Relaxed structures from a DFT study of C at the Σ3 (111)[1-10] symmetric tilt grain boundary in fcc Rh

They can include metastable forms and reference structures, such as a clean host or a free molecule. Learned potentials proposed many of the starting structures, and made any amorphous part.

A slab (CRh144, net moment 4.8 μB), relaxed in r2SCAN with the first 12 atoms held:
145
Lattice="8.0623 4.6548 0 -8.0623 4.6548 0 0 0 37.06" pbc="T T F"
Rh -0.671 1.163 19.633
Rh -4.702 3.491 19.633
Rh -2.015 3.491 19.633
Rh 0.672 3.491 19.633
Rh 3.36 3.491 19.633
Rh 6.047 3.491 19.633
Rh -6.046 5.818 19.633
Rh -3.359 5.818 19.633
Rh -0.671 5.818 19.633
Rh 2.016 5.818 19.633
Rh 4.704 5.818 19.633
Rh 0.672 8.146 19.633
C 0.66 6.591 5.506
Rh -0.752 5.776 6.441
Rh 2.073 5.774 6.44
Rh 0.659 8.224 6.44
Rh -0.693 1.172 6.504
Rh 2.013 1.172 6.503
Rh 0.66 3.435 6.521
Rh -4.67 3.514 6.521
Rh -2.033 3.475 6.503
Rh 3.352 3.474 6.504
Rh 5.989 3.515 6.521
Rh -3.385 5.818 6.503
Rh 4.706 5.818 6.503
Rh -2.025 1.938 8.666
Rh 0.664 1.933 8.67
Rh 3.35 1.937 8.666
Rh -6.055 4.255 8.661
Rh -3.363 4.269 8.671
Rh -0.671 4.27 8.662
Rh 1.999 4.27 8.663
Rh 4.69 4.269 8.67
Rh -2.016 6.599 8.662
Rh 0.663 6.593 8.686
Rh 3.342 6.598 8.661
Rh -0.681 8.911 8.663
Rh 0.664 0.385 10.839
Rh -3.361 2.716 10.848
Rh -0.681 2.707 10.848
Rh 2.009 2.707 10.848
Rh 4.688 2.716 10.848
Rh -4.706 5.045 10.848
Rh -2.023 5.042 10.838
Rh 0.664 5.036 10.844
Rh 3.35 5.042 10.839
Rh 6.033 5.046 10.848
Rh -0.684 7.371 10.844
Rh 2.012 7.372 10.844
Rh -0.678 1.164 13.046
Rh 2.007 1.163 13.046
Rh -4.713 3.488 13.047
Rh -2.024 3.49 13.046
Rh 0.665 3.493 13.047
Rh 3.354 3.49 13.046
Rh -3.366 5.815 13.046
Rh -0.677 5.818 13.05
Rh 2.007 5.818 13.05
Rh 4.696 5.816 13.046
Rh -2.019 8.143 13.047
Rh 0.665 8.142 13.05
Rh -2.02 1.939 15.244
Rh 0.667 1.938 15.246
Rh 3.355 1.939 15.244
Rh -6.051 4.267 15.242
Rh -3.363 4.266 15.246
Rh -0.677 4.266 15.242
Rh 2.011 4.266 15.242
Rh 4.698 4.266 15.246
Rh 7.386 4.267 15.242
Rh -2.021 6.593 15.242
Rh 0.667 6.593 15.248
Rh 3.355 6.593 15.242
Rh 0.669 0.387 17.432
Rh -3.362 2.714 17.432
Rh -0.675 2.715 17.432
Rh 2.013 2.715 17.432
Rh 4.701 2.714 17.432
Rh -4.706 5.042 17.432
Rh -2.018 5.043 17.432
Rh 0.669 5.042 17.434
Rh 3.356 5.043 17.432
Rh 6.045 5.042 17.431
Rh -0.674 7.369 17.434
Rh 2.013 7.369 17.434
Rh -3.359 2.714 21.834
Rh -0.672 2.714 21.835
Rh 2.015 2.714 21.834
Rh 4.702 2.714 21.835
Rh -7.391 5.041 21.834
Rh -4.703 5.042 21.835
Rh -2.016 5.042 21.834
Rh 0.672 5.041 21.834
Rh 3.359 5.041 21.834
Rh 6.046 5.042 21.835
Rh -0.672 7.369 21.834
Rh 2.015 7.369 21.834
Rh -2.017 1.938 24.022
Rh 0.671 1.938 24.022
Rh -6.048 4.265 24.022
Rh -3.36 4.265 24.022
Rh -0.673 4.265 24.022
Rh 2.015 4.265 24.022
Rh 4.702 4.265 24.022
Rh -4.704 6.592 24.022
Rh -2.017 6.592 24.022
Rh 0.671 6.592 24.022
Rh 3.358 6.592 24.022
Rh -0.673 8.92 24.022
Rh -0.674 1.161 26.228
Rh -4.706 3.488 26.228
Rh -2.018 3.488 26.228
Rh 0.669 3.488 26.228
Rh 3.357 3.488 26.228
Rh -6.049 5.815 26.228
Rh -3.362 5.816 26.228
Rh -0.674 5.815 26.228
Rh 2.013 5.816 26.228
Rh 4.7 5.815 26.228
Rh -2.018 8.143 26.228
Rh 0.669 8.143 26.228
Rh -3.361 2.713 28.406
Rh -0.673 2.713 28.406
Rh 2.014 2.713 28.406
Rh -7.392 5.04 28.406
Rh -4.705 5.04 28.406
Rh -2.017 5.04 28.406
Rh 0.67 5.04 28.405
Rh 3.358 5.04 28.406
Rh 6.045 5.04 28.406
Rh -3.361 7.367 28.406
Rh -0.673 7.367 28.405
Rh 2.014 7.367 28.405
Rh -2.02 1.935 30.558
Rh 0.668 1.935 30.558
Rh -6.051 4.263 30.558
Rh -3.363 4.263 30.558
Rh -0.676 4.263 30.559
Rh 2.011 4.263 30.558
Rh 4.699 4.263 30.558
Rh -4.707 6.59 30.558
Rh -2.02 6.59 30.559
Rh 0.668 6.59 30.558
Rh 3.355 6.59 30.558
Rh -0.676 8.917 30.558

A slab (CRh144, net moment 3.1 μB), relaxed in r2SCAN with the first 12 atoms held:
145
Lattice="8.0623 4.6548 0 -8.0623 4.6548 0 0 0 37.06" pbc="T T F"
Rh -0.671 1.163 19.633
Rh -4.702 3.491 19.633
Rh -2.015 3.491 19.633
Rh 0.672 3.491 19.633
Rh 3.36 3.491 19.633
Rh 6.047 3.491 19.633
Rh -6.046 5.818 19.633
Rh -3.359 5.818 19.633
Rh -0.671 5.818 19.633
Rh 2.016 5.818 19.633
Rh 4.704 5.818 19.633
Rh 0.672 8.146 19.633
C 3.349 5.036 5.495
Rh 3.353 3.39 6.386
Rh 1.925 5.863 6.386
Rh 4.776 5.86 6.386
Rh -0.672 1.155 6.511
Rh 2.001 1.155 6.511
Rh -4.711 3.541 6.515
Rh -2.022 3.494 6.511
Rh 0.617 3.459 6.514
Rh -3.36 5.808 6.512
Rh -0.686 5.81 6.511
Rh -1.975 8.113 6.515
Rh 0.663 8.15 6.512
Rh -2.022 1.935 8.662
Rh 0.669 1.94 8.669
Rh 3.354 1.937 8.664
Rh -6.049 4.261 8.669
Rh -3.365 4.26 8.669
Rh -0.672 4.263 8.669
Rh 2.016 4.267 8.658
Rh 4.694 4.267 8.657
Rh 7.382 4.264 8.669
Rh -2.022 6.594 8.669
Rh 0.668 6.59 8.664
Rh 3.355 6.585 8.657
Rh 0.668 0.385 10.841
Rh -3.359 2.71 10.838
Rh 2.016 2.71 10.837
Rh 4.694 2.71 10.837
Rh -2.02 5.04 10.841
Rh 0.668 5.045 10.837
Rh 3.355 5.04 10.833
Rh 6.043 5.045 10.838
Rh 2.007 7.364 10.837
Rh -0.665 2.719 10.857
Rh -4.707 5.027 10.857
Rh -0.687 7.374 10.857
Rh -0.679 1.158 13.045
Rh 2.011 1.165 13.045
Rh -4.707 3.49 13.046
Rh -2.023 3.487 13.045
Rh 0.667 3.488 13.046
Rh 3.356 3.491 13.045
Rh -3.362 5.82 13.045
Rh -0.672 5.813 13.045
Rh 2.014 5.815 13.045
Rh 4.698 5.815 13.045
Rh -2.018 8.142 13.046
Rh 0.672 8.142 13.045
Rh -2.018 1.938 15.243
Rh 0.67 1.938 15.244
Rh 3.357 1.938 15.242
Rh -6.049 4.265 15.243
Rh -3.361 4.265 15.243
Rh -0.674 4.265 15.244
Rh 2.013 4.265 15.239
Rh 4.702 4.265 15.24
Rh 7.388 4.265 15.243
Rh -2.017 6.593 15.243
Rh 0.67 6.592 15.242
Rh 3.357 6.593 15.24
Rh 0.671 0.387 17.43
Rh -3.361 2.713 17.431
Rh -0.673 2.714 17.432
Rh 2.015 2.715 17.431
Rh 4.702 2.715 17.431
Rh -4.704 5.042 17.431
Rh -2.017 5.042 17.43
Rh 0.672 5.041 17.431
Rh 3.358 5.042 17.435
Rh 6.045 5.042 17.431
Rh -0.673 7.369 17.431
Rh 2.015 7.368 17.431
Rh 0.672 0.387 21.835
Rh -3.359 2.715 21.835
Rh -0.672 2.715 21.835
Rh 2.015 2.714 21.835
Rh -4.703 5.042 21.835
Rh -2.016 5.042 21.835
Rh 0.671 5.042 21.835
Rh 3.359 5.042 21.835
Rh 6.047 5.042 21.835
Rh -3.36 7.369 21.835
Rh -0.672 7.37 21.835
Rh 2.015 7.37 21.835
Rh -2.017 1.938 24.023
Rh 0.671 1.938 24.023
Rh 3.359 1.939 24.023
Rh -6.048 4.266 24.023
Rh -3.36 4.266 24.023
Rh -0.673 4.266 24.023
Rh 2.015 4.266 24.023
Rh 4.702 4.266 24.023
Rh 7.39 4.266 24.023
Rh -2.016 6.593 24.023
Rh 0.671 6.593 24.023
Rh 3.358 6.593 24.023
Rh -0.674 1.162 26.23
Rh 2.013 1.162 26.23
Rh -4.705 3.489 26.23
Rh -2.018 3.489 26.23
Rh 0.67 3.489 26.23
Rh 3.357 3.489 26.23
Rh 6.045 3.489 26.23
Rh -3.361 5.817 26.23
Rh -0.674 5.817 26.23
Rh 2.013 5.817 26.23
Rh 4.701 5.817 26.23
Rh 0.67 8.144 26.23
Rh 0.671 0.387 28.408
Rh -3.361 2.714 28.408
Rh -0.673 2.714 28.408
Rh 2.014 2.714 28.408
Rh 4.702 2.714 28.408
Rh -4.704 5.041 28.408
Rh -2.017 5.041 28.408
Rh 0.671 5.041 28.408
Rh 3.358 5.041 28.408
Rh 6.046 5.041 28.408
Rh -0.673 7.369 28.408
Rh 2.014 7.369 28.408
Rh -2.019 1.937 30.56
Rh 0.668 1.937 30.561
Rh 3.356 1.937 30.561
Rh -6.05 4.264 30.561
Rh -3.363 4.264 30.561
Rh -0.675 4.264 30.561
Rh 2.012 4.264 30.561
Rh 4.699 4.264 30.561
Rh 7.387 4.264 30.561
Rh -2.019 6.591 30.561
Rh 0.668 6.591 30.561
Rh 3.356 6.591 30.561

A slab (CRh144, net moment 7.8 μB), relaxed in r2SCAN with the first 12 atoms held:
145
Lattice="8.0623 4.6548 0 -8.0623 4.6548 0 0 0 37.06" pbc="T T F"
Rh -0.671 1.163 19.633
Rh -4.702 3.491 19.633
Rh -2.015 3.491 19.633
Rh 0.672 3.491 19.633
Rh 3.36 3.491 19.633
Rh 6.047 3.491 19.633
Rh -6.046 5.818 19.633
Rh -3.359 5.818 19.633
Rh -0.671 5.818 19.633
Rh 2.016 5.818 19.633
Rh 4.704 5.818 19.633
Rh 0.672 8.146 19.633
Rh -0.679 1.159 6.507
Rh 2.009 1.159 6.507
Rh -4.71 3.486 6.506
Rh -2.022 3.486 6.507
Rh 0.665 3.486 6.507
Rh 3.353 3.486 6.507
Rh 6.04 3.486 6.507
Rh -3.366 5.814 6.507
Rh -0.679 5.814 6.507
Rh 2.009 5.814 6.507
Rh 4.696 5.814 6.507
Rh 0.665 8.141 6.507
Rh -2.02 1.936 8.66
Rh 0.668 1.936 8.66
Rh 3.355 1.936 8.66
Rh -6.051 4.264 8.66
Rh -3.363 4.264 8.66
Rh -0.676 4.264 8.66
Rh 2.012 4.264 8.66
Rh 4.699 4.264 8.66
Rh 7.386 4.264 8.66
Rh -2.02 6.591 8.66
Rh 0.668 6.591 8.66
Rh 3.355 6.591 8.66
Rh 0.667 0.385 10.839
Rh -3.364 2.712 10.839
Rh -0.676 2.712 10.839
Rh 2.011 2.712 10.839
Rh 4.699 2.712 10.839
Rh -4.707 5.039 10.839
Rh -2.02 5.039 10.839
Rh 0.668 5.039 10.839
Rh 3.355 5.039 10.839
Rh 6.042 5.039 10.839
Rh -0.676 7.367 10.839
Rh 2.011 7.367 10.839
Rh -0.676 1.161 13.044
Rh 2.012 1.161 13.045
Rh -4.707 3.488 13.045
Rh -2.02 3.488 13.045
Rh 0.668 3.488 13.045
Rh 3.355 3.488 13.045
Rh 6.043 3.488 13.045
Rh -3.363 5.816 13.045
Rh -0.676 5.816 13.045
Rh 2.012 5.816 13.045
Rh 4.699 5.816 13.045
Rh 0.668 8.143 13.045
Rh -2.018 1.937 15.242
Rh 0.669 1.937 15.242
Rh 3.357 1.937 15.242
Rh -6.049 4.265 15.242
Rh -3.362 4.265 15.242
Rh -0.674 4.265 15.242
Rh 2.013 4.265 15.242
Rh 4.7 4.265 15.242
Rh 7.388 4.265 15.242
Rh -2.018 6.592 15.242
Rh 0.669 6.592 15.242
Rh 3.357 6.592 15.242
Rh 0.671 0.387 17.431
Rh -3.36 2.714 17.431
Rh -0.673 2.714 17.431
Rh 2.015 2.714 17.431
Rh 4.702 2.714 17.431
Rh -4.704 5.042 17.431
Rh -2.016 5.042 17.431
Rh 0.671 5.042 17.431
Rh 3.358 5.042 17.431
Rh 6.046 5.042 17.431
Rh -0.673 7.369 17.431
Rh 2.014 7.369 17.431
Rh 0.673 0.389 21.834
Rh -3.357 2.715 21.837
Rh -0.671 2.716 21.837
Rh 2.017 2.716 21.837
Rh 4.703 2.715 21.837
Rh -4.702 5.042 21.836
Rh -2.016 5.042 21.837
Rh 0.673 5.042 21.837
Rh 3.361 5.042 21.837
Rh 6.047 5.043 21.837
Rh -0.672 7.37 21.834
Rh 2.017 7.37 21.834
Rh -2.014 1.939 24.027
Rh 0.672 1.941 24.023
Rh 3.358 1.939 24.026
Rh -6.046 4.267 24.02
Rh -3.36 4.265 24.026
Rh -0.673 4.267 24.026
Rh 2.017 4.267 24.027
Rh 4.704 4.265 24.027
Rh 7.39 4.267 24.02
Rh -2.018 6.593 24.024
Rh 0.672 6.593 24.02
Rh 3.361 6.592 24.023
Rh -0.682 1.162 26.226
Rh -4.701 3.498 26.225
Rh -2.017 3.49 26.232
Rh 0.67 3.484 26.234
Rh 3.358 3.489 26.232
Rh 6.041 3.498 26.226
Rh -6.039 5.816 26.225
Rh -3.356 5.82 26.234
Rh -0.668 5.809 26.226
Rh 2.01 5.809 26.226
Rh 4.697 5.82 26.234
Rh 0.671 8.145 26.197
Rh 0.671 0.435 28.387
Rh -3.364 2.721 28.419
Rh -0.676 2.707 28.42
Rh 2.019 2.707 28.419
Rh 4.707 2.72 28.419
Rh -2.009 5.042 28.419
Rh 0.671 5.02 28.418
Rh 3.351 5.042 28.42
Rh -4.687 5.051 28.419
Rh 6.027 5.052 28.418
Rh -0.713 7.345 28.387
Rh 2.056 7.345 28.387
C 0.672 8.145 29.679
Rh -2.014 1.955 30.576
Rh 0.669 1.979 30.599
Rh 3.351 1.955 30.576
Rh -3.349 4.251 30.576
Rh -0.694 4.26 30.576
Rh 2.031 4.26 30.576
Rh 4.687 4.25 30.576
Rh -2.055 6.571 30.599
Rh 3.392 6.571 30.599
Rh -5.964 4.314 30.745
Rh 7.302 4.315 30.74
Rh 0.669 6.492 30.74
